Relaxed structures: Fm-3m NiSi2(111) on Fm-3m CaF2(111)

1 cell of NiSi2(111) on 1 of CaF2(111), with [1-10] along [10-1]; the film is strained by +1.0% and +1.0% in the plane and −0.5% along its normal. The learned potential PET-MAD placed the film on the substrate, for up to three pairs of terminations. DFT then relaxed up to 6 Å on each side of the interface, with the rest of the substrate held and the rest of the film rigid, and the same atoms of each slab alone.

The interface (6 Ca, 12 F, 4 Ni and 8 Si atoms), relaxed in r2SCAN+rVV10:
30
Lattice="3.8374 0 0 -1.9187 3.3233 0 0 0 43.2" pbc="T T F"
F 0.004 0.002 6.702
Ca 1.921 1.106 7.511
F 0.004 2.216 8.301
F 1.919 1.107 9.844
Ca -0.004 2.215 10.628
F 1.919 3.322 11.416
F 0 2.216 12.987
Ca 0 0 13.771
F 1.919 1.108 14.554
F 0 0 16.12
Ca 1.919 1.108 16.904
F 0 2.216 17.687
F 1.917 1.108 19.245
Ca -0.003 2.216 20.025
F 3.834 0.001 20.806
F -0.005 2.217 22.354
Ca 3.831 0.001 23.14
F 1.912 1.109 23.813
Si 1.915 1.104 26.054
Ni 1.914 3.32 26.677
Si -0.002 2.211 27.452
Si -1.907 3.31 29.018
Ni 0.017 2.199 29.782
Si 1.939 1.09 30.559
Si 0.052 2.179 32.128
Ni 1.97 1.071 32.863
Si -1.867 3.286 33.643
Si 1.969 1.074 35.225
Ni -1.869 3.289 35.928
Si 0.05 2.181 36.676

The strained slab of Fm-3m NiSi2(111) alone (4 Ni and 8 Si atoms), relaxed in r2SCAN+rVV10:
12
Lattice="3.8374 0 0 -1.9187 3.3233 0 0 0 24" pbc="T T F"
Si 1.89 1.114 6.701
Ni 3.807 0.007 7.409
Si -0.031 2.223 8.092
Si 3.817 0.001 9.684
Ni -0.017 2.215 10.453
Si 1.903 1.106 11.216
Si 0.011 2.198 12.787
Ni 1.929 1.091 13.522
Si -1.909 3.306 14.302
Si 1.928 1.094 15.884
Ni -1.91 3.309 16.587
Si 0.009 2.201 17.335
